Relaxed structures: Pm-3m SrTiO3(100) on I41/a SrZnF4(001)

2 cells of SrTiO3(100) on 1 of SrZnF4(001), with [01-1] along [100]; the film is strained by −1.7% and −1.7% in the plane and +1.2% along its normal. The learned potential PET-MAD placed the film on the substrate, for up to three pairs of terminations. DFT then relaxed up to 6 Å on each side of the interface, with the rest of the substrate held and the rest of the film rigid, and the same atoms of each slab alone.

The strained slab of Pm-3m SrTiO3(100) alone (30 O, 10 Sr and 10 Ti atoms), relaxed in r2SCAN+rVV10:
50
Lattice="5.4266 0 0 0 5.4266 0 0 0 32" pbc="T T F"
O 1.807 0.693 7.138
O 4.524 0.718 7.14
O 1.837 3.404 7.14
O 4.547 3.433 7.138
Ti 0.447 2.096 7.233
Ti 3.159 4.81 7.233
Sr 3.167 2.083 8.977
Sr 0.453 4.796 8.976
O 0.458 2.075 9.093
O 3.171 4.789 9.093
O 4.688 0.559 11.067
O 1.972 0.88 11.067
Ti 0.453 2.082 11.084
O 4.366 3.274 11.067
O 1.654 3.593 11.067
Ti 3.167 4.795 11.084
O 0.455 2.079 13.033
Sr 3.168 2.079 13.033
Sr 0.455 4.792 13.033
O 3.168 4.792 13.033
O 1.812 0.722 15.009
O 4.525 0.722 15.009
Ti 0.455 2.079 15.009
O 1.812 3.436 15.009
O 4.525 3.436 15.009
Ti 3.168 4.792 15.009
O 0.455 2.079 16.984
Sr 3.168 2.079 16.984
Sr 0.455 4.792 16.984
O 3.168 4.792 16.984
O 1.812 0.722 18.959
O 4.525 0.722 18.959
Ti 0.455 2.079 18.959
O 1.812 3.436 18.959
O 4.525 3.436 18.959
Ti 3.168 4.792 18.959
O 0.455 2.077 20.915
Sr 3.172 2.082 20.881
Sr 0.459 4.795 20.881
O 3.168 4.79 20.915
O 1.811 0.719 22.899
O 4.525 0.72 22.9
Ti 0.46 2.081 22.941
O 1.812 3.434 22.9
O 4.524 3.432 22.899
Ti 3.174 4.794 22.941
Sr 3.174 2.083 24.681
Sr 0.461 4.796 24.681
O 0.454 2.076 24.867
O 3.167 4.789 24.867

The interface (28 F, 30 O, 17 Sr, 10 Ti and 7 Zn atoms), relaxed in r2SCAN+rVV10:
92
Lattice="5.4266 0 0 0 5.4266 0 0 0 51.84" pbc="T T F"
F 4.369 1.279 6.639
F 1.059 4.148 6.64
Zn 5.425 0 7.537
Sr 2.713 2.712 7.593
F 1.378 0.928 8.537
F 4.059 4.487 8.545
F 4.037 1.826 9.506
F 1.401 3.589 9.511
Zn 0 2.714 10.482
Sr 2.713 5.425 10.467
F 0.899 1.335 11.468
F 4.529 4.092 11.469
F 3.623 1.348 12.369
F 1.803 4.079 12.369
Sr 0 0 13.371
Zn 2.713 2.713 13.371
F 1.348 1.803 14.374
F 4.079 3.623 14.374
F 4.079 0.91 15.256
F 1.348 4.517 15.256
Zn 2.713 0 16.259
Sr 0 2.713 16.259
F 1.803 1.366 17.261
F 3.623 4.061 17.261
F 4.517 1.366 18.144
F 0.91 4.061 18.144
Zn 0 0 19.146
Sr 2.713 2.713 19.146
F 1.366 0.91 20.149
F 4.061 4.517 20.149
F 1.381 3.665 21.001
F 3.954 1.844 21.11
Zn 5.419 2.772 21.946
Sr 2.677 0 22.095
F 0.716 1.239 22.824
F 4.549 4.14 22.947
F 1.854 4.091 23.992
F 3.154 1.125 24.593
Sr 5.421 0.025 24.8
F 0.482 2.322 25.322
Zn 2.433 2.764 25.377
F 3.83 4.071 25.831
O 0.087 0.083 27.409
O 2.456 2.543 27.384
Sr 2.66 0.002 27.546
Sr 5.285 2.73 27.563
Ti 5.36 0.009 29.329
O 3.973 1.35 29.346
O 3.957 4.075 29.286
Ti 2.6 2.697 29.372
O 1.262 4.057 29.389
O 1.261 1.352 29.525
O 2.667 2.734 31.341
Sr 5.331 2.712 31.38
Sr 2.63 5.419 31.376
O 5.297 5.389 31.356
O 1.268 1.353 33.315
O 3.981 1.353 33.315
Ti 2.625 2.71 33.315
O 1.268 4.066 33.315
O 3.981 4.066 33.315
Ti 5.338 5.423 33.315
O 2.625 2.71 35.29
Sr 5.338 2.71 35.29
Sr 2.625 5.423 35.29
O 5.338 5.423 35.29
O 1.268 1.353 37.266
O 3.981 1.353 37.266
Ti 2.625 2.71 37.266
O 1.268 4.066 37.266
O 3.981 4.066 37.266
Ti 5.338 5.423 37.266
O 2.625 2.71 39.241
Sr 5.338 2.71 39.241
Sr 2.625 5.423 39.241
O 5.338 5.423 39.241
O 1.277 1.349 41.203
O 3.988 1.354 41.201
Ti 2.616 2.709 41.182
O 1.275 4.067 41.201
O 3.99 4.063 41.203
Ti 5.329 5.423 41.182
O 2.628 2.709 43.169
O 5.342 5.422 43.169
Sr 5.337 2.712 43.263
Sr 2.624 5.426 43.263
Ti 2.625 2.712 45.025
Ti 5.338 5.425 45.025
O 1.274 1.351 45.13
O 3.986 1.351 45.126
O 1.273 4.064 45.126
O 3.987 4.064 45.13

The strained slab of Pm-3m SrTiO3(100) alone (30 O, 10 Sr and 10 Ti atoms), relaxed in r2SCAN+rVV10:
50
Lattice="5.4266 0 0 0 5.4266 0 0 0 32" pbc="T T F"
O 5.344 0.102 7.13
O 2.63 2.816 7.13
Sr 2.63 0.104 7.288
Sr 5.343 2.817 7.287
Ti 5.344 0.104 9.063
O 1.424 1.308 9.104
O 4.137 1.609 9.103
Ti 2.63 2.817 9.063
O 1.122 4.021 9.104
O 3.836 4.323 9.104
Sr 2.629 0.102 11.125
O 5.343 0.103 11.08
O 2.63 2.816 11.08
Sr 5.343 2.816 11.125
Ti 5.343 0.103 13.047
O 1.273 1.46 13.047
O 3.986 1.46 13.047
Ti 2.63 2.816 13.047
O 1.273 4.173 13.047
O 3.986 4.173 13.047
Sr 2.63 0.103 15.023
O 5.343 0.103 15.023
O 2.63 2.816 15.023
Sr 5.343 2.816 15.023
Ti 5.343 0.103 16.998
O 1.273 1.46 16.998
O 3.986 1.46 16.998
Ti 2.63 2.816 16.998
O 1.273 4.173 16.998
O 3.986 4.173 16.998
Sr 2.63 0.103 18.973
O 5.343 0.103 18.973
O 2.63 2.816 18.973
Sr 5.343 2.816 18.973
Ti 5.334 0.103 20.914
O 1.281 1.456 20.936
O 3.993 1.46 20.934
Ti 2.62 2.816 20.914
O 1.28 4.174 20.934
O 3.995 4.169 20.936
O 5.346 0.102 22.901
O 2.633 2.815 22.901
Sr 2.629 0.105 22.996
Sr 5.342 2.819 22.996
Ti 5.343 0.105 24.757
Ti 2.63 2.818 24.757
O 1.278 1.458 24.863
O 3.991 1.457 24.858
O 1.278 4.171 24.858
O 3.992 4.171 24.863
